Relaxed point defects in CuLiI2 (I-42d)

Each is one defect in a periodic cell, named by the atoms that it adds and removes. Nearby atoms may have rearranged, and its site needn't be the most stable one. Unless it was free, the lattice is the bulk crystal's, which may come from another functional.

Te in place of one I atom (Cu24I47Li24Te, charge -1), loosely relaxed in r2SCAN:
96
Lattice="-9.3582 -9.3582 -6.1493 9.3582 -9.3582 -6.1493 6.2388 -6.2388 12.2987" pbc="T T T"
Cu 0.116 -18.584 -12.188
Te 1.525 -17.153 -10.76
Cu 0.119 -15.717 -9.333
I -1.571 -17.003 -7.682
I 1.526 -14.137 -7.648
Li -0.002 -18.695 -6.199
Cu 3.104 -15.584 -6.169
Li -6.269 -12.431 -6.162
Li -0.003 -12.471 -6.14
Li 6.238 -12.476 -6.143
Cu 3.125 -9.357 -6.148
I 4.566 -20.289 -4.598
I 1.679 -17.162 -4.612
I -1.684 -14.033 -4.599
I 4.555 -14.039 -4.606
I -4.549 -10.925 -4.609
I 1.68 -10.906 -4.595
I 7.905 -10.932 -4.635
I -1.676 -7.799 -4.612
I 4.564 -7.793 -4.612
Cu 3.118 -18.716 -3.073
Li 0.003 -15.596 -3.083
Li 6.235 -15.592 -3.073
Cu -3.131 -12.466 -3.078
Cu 3.127 -12.476 -3.075
Cu 9.344 -12.445 -3.086
Li -0.006 -9.352 -3.069
Li -6.293 -9.303 -3.117
Li 6.29 -9.35 -3.081
Cu -3.133 -6.246 -3.068
Cu 3.124 -6.236 -3.072
I 1.562 -20.163 -1.532
I 4.678 -17.27 -1.537
I -4.674 -13.92 -1.531
I 1.561 -13.913 -1.537
I 7.801 -13.919 -1.54
I 10.919 -11.058 -1.526
I -1.558 -11.036 -1.533
I 4.682 -11.031 -1.54
I -4.659 -7.681 -1.503
I 1.559 -7.677 -1.535
I -1.556 -4.803 -1.541
I 4.663 -4.783 -1.524
Li 3.171 -21.836 0.008
Cu 0.007 -18.717 -0.001
Cu 6.224 -18.738 0.015
Li -3.118 -15.594 0.009
Li 3.121 -15.6 0.002
Li 9.353 -15.599 -0.003
Cu -0.002 -12.476 0.007
Cu 6.248 -12.474 -0.008
Cu 12.471 -12.478 0.003
Li -3.121 -9.357 0.013
Li 3.127 -9.353 -0.002
Cu 0.004 -6.23 0.006
Cu 6.237 -6.238 -0.003
I 7.687 -17.16 1.534
I 1.434 -17.147 1.531
I -1.44 -14.031 1.54
I 4.809 -14.032 1.531
I 11.026 -14.047 1.534
I 1.448 -10.907 1.533
I 7.684 -10.907 1.532
I -1.435 -7.788 1.541
I 1.441 -4.672 1.544
I 4.785 -20.257 1.564
I 4.789 -7.794 1.553
Li 9.334 -18.767 3.086
Li 3.119 -18.714 3.069
Cu -0.016 -15.606 3.097
Cu 6.245 -15.603 3.067
Cu 12.473 -15.597 3.082
Li -3.125 -12.497 3.128
Li 3.12 -12.481 3.071
Li 9.363 -12.475 3.07
Cu -0.006 -9.358 3.08
Cu 6.239 -9.355 3.074
Li 3.113 -6.228 3.078
I -1.596 -17.053 4.576
I 10.896 -17.051 4.602
I 4.683 -17.029 4.614
I 7.798 -14.156 4.608
I 14.02 -14.187 4.609
I 1.575 -14.15 4.579
I -1.557 -10.777 4.606
I 4.681 -10.798 4.605
I 1.564 -7.916 4.609
I 7.802 -7.915 4.613
Cu 3.1 -15.59 6.146
Li 6.234 -12.481 6.147
Li -0.058 -12.527 6.195
Cu 3.116 -9.365 6.153
I 1.696 -10.911 7.683
I 7.918 -10.925 7.677
I 4.557 -7.797 7.678
Li 6.236 -9.359 9.218

Te in place of one I atom (Cu24I47Li24Te, atomic moments summing to 0.8 μB), loosely relaxed in r2SCAN:
96
Lattice="-9.3582 -9.3582 -6.1493 9.3582 -9.3582 -6.1493 6.2388 -6.2388 12.2987" pbc="T T T"
Cu 0.073 -18.59 -12.206
Te 1.429 -17.09 -10.833
Cu 0.077 -15.742 -9.316
I -1.581 -17.014 -7.665
I 1.532 -14.16 -7.661
Cu 3.115 -21.823 -6.16
Li 0.002 -18.709 -6.165
Cu 3.109 -15.59 -6.152
Li 6.226 -12.492 -6.155
Li -6.255 -12.45 -6.163
Li -0.004 -12.468 -6.136
Cu 3.121 -9.355 -6.145
I 4.562 -20.288 -4.599
I 1.684 -17.164 -4.609
I -1.691 -14.022 -4.601
I 4.553 -14.042 -4.604
I -4.566 -10.901 -4.609
I 1.686 -10.913 -4.604
I 7.904 -10.934 -4.637
I -1.675 -7.799 -4.615
I 4.566 -7.796 -4.61
Cu 3.119 -18.719 -3.074
Li 0 -15.593 -3.078
Li 6.238 -15.596 -3.071
Cu -3.137 -12.456 -3.079
Cu 3.122 -12.478 -3.072
Cu 9.353 -12.466 -3.088
Li 0.001 -9.356 -3.072
Li 6.258 -9.361 -3.078
Li -6.246 -9.297 -3.09
Cu -3.115 -6.241 -3.075
Cu 3.124 -6.237 -3.073
I 10.921 -11.026 -1.561
I 1.572 -20.162 -1.529
I 4.682 -17.292 -1.527
I -4.681 -13.91 -1.541
I 1.56 -13.913 -1.536
I 7.807 -13.912 -1.543
I -1.561 -11.036 -1.536
I 4.683 -11.04 -1.54
I -4.675 -7.666 -1.525
I 1.564 -7.677 -1.538
I -1.553 -4.805 -1.535
I 4.672 -4.787 -1.534
Li 3.14 -21.844 0.008
Cu 0.005 -18.719 -0.002
Cu 6.243 -18.725 0.005
Li -3.112 -15.588 -0.005
Li 3.118 -15.597 0.003
Li 9.357 -15.598 -0.007
Cu -0.004 -12.477 0.004
Cu 6.246 -12.476 -0.004
Li -3.119 -9.36 0.009
Li 3.125 -9.356 -0.002
Cu 0.007 -6.241 0.002
Cu 6.218 -6.22 0.018
I 1.441 -17.164 1.535
I 7.687 -17.155 1.538
I -1.439 -14.034 1.542
I 4.812 -14.039 1.53
I 11.038 -14.031 1.53
I 1.441 -10.915 1.534
I 7.685 -10.912 1.533
I -1.435 -7.797 1.545
I 1.445 -4.678 1.534
I 4.832 -20.294 1.56
I 4.794 -7.796 1.552
Li 3.129 -18.722 3.073
Li 9.342 -18.748 3.082
Cu -0.008 -15.611 3.077
Cu 6.242 -15.598 3.073
Cu 12.456 -15.614 3.058
Li -3.111 -12.489 3.107
Li 3.132 -12.476 3.061
Li 9.358 -12.473 3.078
Cu -0.002 -9.364 3.079
Cu 6.245 -9.356 3.075
Li 3.118 -6.231 3.074
I -1.595 -17.051 4.58
I 4.685 -17.036 4.612
I 10.899 -17.046 4.606
I 1.59 -14.17 4.566
I 7.802 -14.162 4.609
I 14.023 -14.206 4.611
I -1.539 -10.806 4.633
I 4.685 -10.799 4.604
I 1.562 -7.918 4.605
I 7.806 -7.918 4.613
Cu 3.118 -15.596 6.146
Li 6.24 -12.482 6.144
Cu 3.126 -9.359 6.135
Li 0.073 -12.511 6.162
I 1.707 -10.901 7.694
I 7.925 -10.928 7.676
I 4.561 -7.794 7.67
Li 6.231 -9.376 9.203
